Relaxed structures from a DFT study of a free-standing (112) film of 8 cation layers cut from tetragonal (P42/nmc) ZrO2; indexed on a 3.6 × 3.6 × 5.2 Å cell, with 1 H2O taken up on each face per 37 Å² cell

They can include metastable forms, forms that only their symmetry keeps from distorting, and reference structures, such as a clean host or a free molecule. Many lattices were held, and may come from another functional. Learned potentials proposed many of the starting structures, and made any amorphous part.

A film (4 H, 34 O and 16 Zr atoms), relaxed in r2SCAN+rVV10:
54
Lattice="5.0837 0 0 0 7.2749 0 0 0 31.6" pbc="T T F"
H 3.393 0.584 7.018
H 3.11 5.521 7.589
O 2.942 0.047 7.673
O 3.104 4.619 7.962
O 1.019 2.156 9.242
Zr 2.239 0.502 9.475
Zr 2.225 3.884 9.521
O 3.46 2.233 9.615
O 1.255 5.89 9.685
O 3.686 0.037 10.895
Zr 4.863 2.173 11.01
O 3.566 4.343 11.166
O 1 3.822 11.313
Zr 0.031 5.845 11.336
O 1.117 0.614 11.447
O 3.863 2.063 12.798
O 1.374 5.782 12.897
Zr 2.52 4.047 13.037
Zr 2.5 0.44 13.082
O 3.894 6.081 13.208
O 1.453 2.35 13.435
O 3.828 3.926 14.637
O 1.256 0.246 14.756
Zr 5.073 2.271 14.866
Zr 5.059 5.921 14.899
O 3.771 0.653 15.015
O 1.269 4.313 15.041
O 3.805 5.757 16.524
O 1.228 2.141 16.55
Zr 2.532 0.518 16.702
Zr 2.518 4.145 16.671
O 3.795 2.543 16.815
O 1.285 6.139 16.936
O 3.998 0.441 18.133
O 1.359 3.982 18.366
Zr 5.044 2.352 18.48
Zr 5.066 6.023 18.54
O 3.922 4.288 18.668
O 1.327 0.735 18.772
O 3.676 2.182 20.124
Zr 2.582 4.225 20.233
O 3.547 6.25 20.256
O 1.031 5.727 20.404
Zr 2.33 0.63 20.559
O 1.166 2.757 20.69
O 3.813 4.181 21.88
O 0.93 0.56 21.958
Zr 4.774 6.188 22.048
Zr 4.794 2.293 22.102
O 3.571 0.641 22.327
O 0.558 5.457 23.616
O 0.392 2.751 23.912
H 0.559 4.557 23.993
H 0.828 2.22 24.582

A film (4 H, 34 O and 16 Zr atoms), relaxed in r2SCAN+rVV10:
54
Lattice="5.0837 0 0 0 7.2749 0 0 0 31.4" pbc="T T F"
H 3.396 0.584 6.993
O 2.941 0.049 7.646
H 3.114 5.522 7.565
O 3.107 4.621 7.939
O 1.017 2.156 9.216
Zr 2.238 0.502 9.449
Zr 2.223 3.884 9.496
O 3.458 2.234 9.593
O 1.255 5.89 9.66
O 3.686 0.037 10.866
Zr 4.862 2.171 10.987
O 3.563 4.343 11.141
O 0.997 3.822 11.287
Zr 0.028 5.845 11.312
O 1.116 0.612 11.421
O 3.86 2.062 12.774
O 1.37 5.78 12.876
Zr 2.515 4.044 13.007
Zr 2.496 0.44 13.059
O 3.891 6.083 13.18
O 1.447 2.35 13.407
O 3.82 3.929 14.609
O 1.246 0.251 14.726
Zr 5.067 2.271 14.841
Zr 5.055 5.92 14.873
O 3.764 0.65 14.99
O 1.258 4.305 15.013
O 1.223 2.137 16.53
O 3.802 5.753 16.505
Zr 2.513 4.141 16.637
Zr 2.524 0.514 16.673
O 3.793 2.547 16.782
O 1.276 6.136 16.892
O 4 0.45 18.093
O 1.349 3.991 18.329
Zr 5.039 2.345 18.457
Zr 5.056 6.017 18.502
O 3.918 4.274 18.642
O 1.318 0.706 18.735
O 3.651 2.183 20.105
Zr 2.567 4.212 20.192
O 3.519 6.257 20.189
O 1.002 5.699 20.394
Zr 2.302 0.632 20.53
O 1.141 2.722 20.616
O 3.8 4.214 21.84
O 0.91 0.527 21.94
Zr 4.718 6.179 22.004
Zr 4.792 2.274 22.072
O 3.545 0.592 22.292
O 0.429 2.908 23.738
O 0.343 5.614 23.789
H 0.445 3.835 24.048
H 0.826 6.168 24.407

A film (4 H, 34 O and 16 Zr atoms), relaxed in r2SCAN+rVV10:
54
Lattice="5.0837 0 0 0 7.2749 0 0 0 31.5" pbc="T T F"
H 1.661 4.224 6.986
H 1.937 1.883 7.562
O 2.107 3.688 7.644
O 1.941 0.984 7.939
O 4.023 5.796 9.218
Zr 2.806 4.141 9.449
Zr 2.816 0.248 9.501
O 1.581 5.87 9.593
O 3.789 2.254 9.661
O 1.37 3.676 10.887
Zr 0.178 5.816 10.988
O 1.475 0.705 11.143
O 4.043 0.188 11.287
Zr 5.012 2.206 11.315
O 3.933 4.25 11.417
O 1.174 5.709 12.78
O 3.662 2.14 12.863
Zr 2.515 0.413 13.024
Zr 2.538 4.072 13.038
O 1.149 2.433 13.191
O 3.59 5.989 13.392
O 1.218 0.281 14.646
O 3.807 3.891 14.686
Zr 5.046 5.915 14.819
Zr 5.066 2.264 14.892
O 3.77 0.663 15.001
O 1.28 4.296 14.996
O 1.258 2.126 16.52
O 3.847 5.761 16.513
Zr 2.554 4.158 16.622
Zr 2.574 0.505 16.698
O 3.815 2.533 16.827
O 1.316 6.142 16.869
O 4.033 0.434 18.122
O 1.389 3.992 18.324
Zr 0.002 2.351 18.472
Zr 0.023 6.008 18.494
O 1.366 0.715 18.734
O 3.96 4.283 18.651
O 3.69 2.175 20.096
Zr 2.611 4.217 20.2
O 3.58 6.236 20.227
O 1.064 5.719 20.374
Zr 2.362 0.608 20.526
O 1.17 2.747 20.625
O 0.958 0.555 21.92
O 3.835 4.171 21.854
Zr 4.806 6.176 22.016
Zr 4.818 2.283 22.06
O 3.599 0.629 22.295
O 0.6 5.445 23.577
O 0.439 2.745 23.861
H 0.606 4.543 23.949
H 0.896 2.21 24.514

A film (4 H, 34 O and 16 Zr atoms), relaxed in r2SCAN+rVV10:
54
Lattice="5.0837 0 0 0 7.2749 0 0 0 32" pbc="T T F"
H 2.179 4.106 6.991
O 2.367 3.639 7.806
H 1.995 1.82 7.855
O 1.92 0.935 8.257
O 4.025 5.763 9.503
Zr 2.78 4.083 9.69
Zr 2.799 0.168 9.811
O 1.574 5.809 9.845
O 3.695 2.158 10.034
O 1.112 3.568 10.799
Zr 0.171 5.708 11.252
O 1.43 0.546 11.461
Zr 5.07 2.088 11.539
O 3.988 0.074 11.667
O 3.731 4.306 11.71
O 1.022 5.289 13.09
O 3.848 2.18 13.184
Zr 2.599 0.495 13.349
O 1.323 2.429 13.355
Zr 2.67 4.056 13.485
O 3.437 6.002 13.97
O 0.829 0.237 14.478
Zr 0.092 2.184 15.031
Zr 0.12 5.721 15.103
O 3.92 3.87 15.208
O 3.364 1.058 15.334
O 1.379 4.051 15.373
O 0.848 1.643 16.83
O 3.937 6.006 16.783
O 1.388 6.182 16.941
Zr 2.663 4.329 17.046
Zr 2.678 0.557 17.171
O 3.404 2.528 17.64
O 0.862 4.024 18.154
Zr 0.129 5.982 18.659
Zr 0.117 2.222 18.751
O 3.927 0.367 18.876
O 3.436 4.86 19.023
O 1.388 0.545 19.054
O 3.942 2.451 20.485
O 1.395 2.687 20.514
O 0.961 5.563 20.471
Zr 2.621 0.791 20.759
Zr 2.661 4.367 20.876
O 3.464 6.357 21.357
O 0.949 0.579 22.044
Zr 0.149 2.568 22.171
O 3.982 4.179 22.397
Zr 0.118 5.894 22.441
O 1.348 4.22 22.671
O 3.472 1.493 22.761
H 3.545 0.786 23.426
O 4.638 6.579 24.249
H 4.244 6.149 25.009
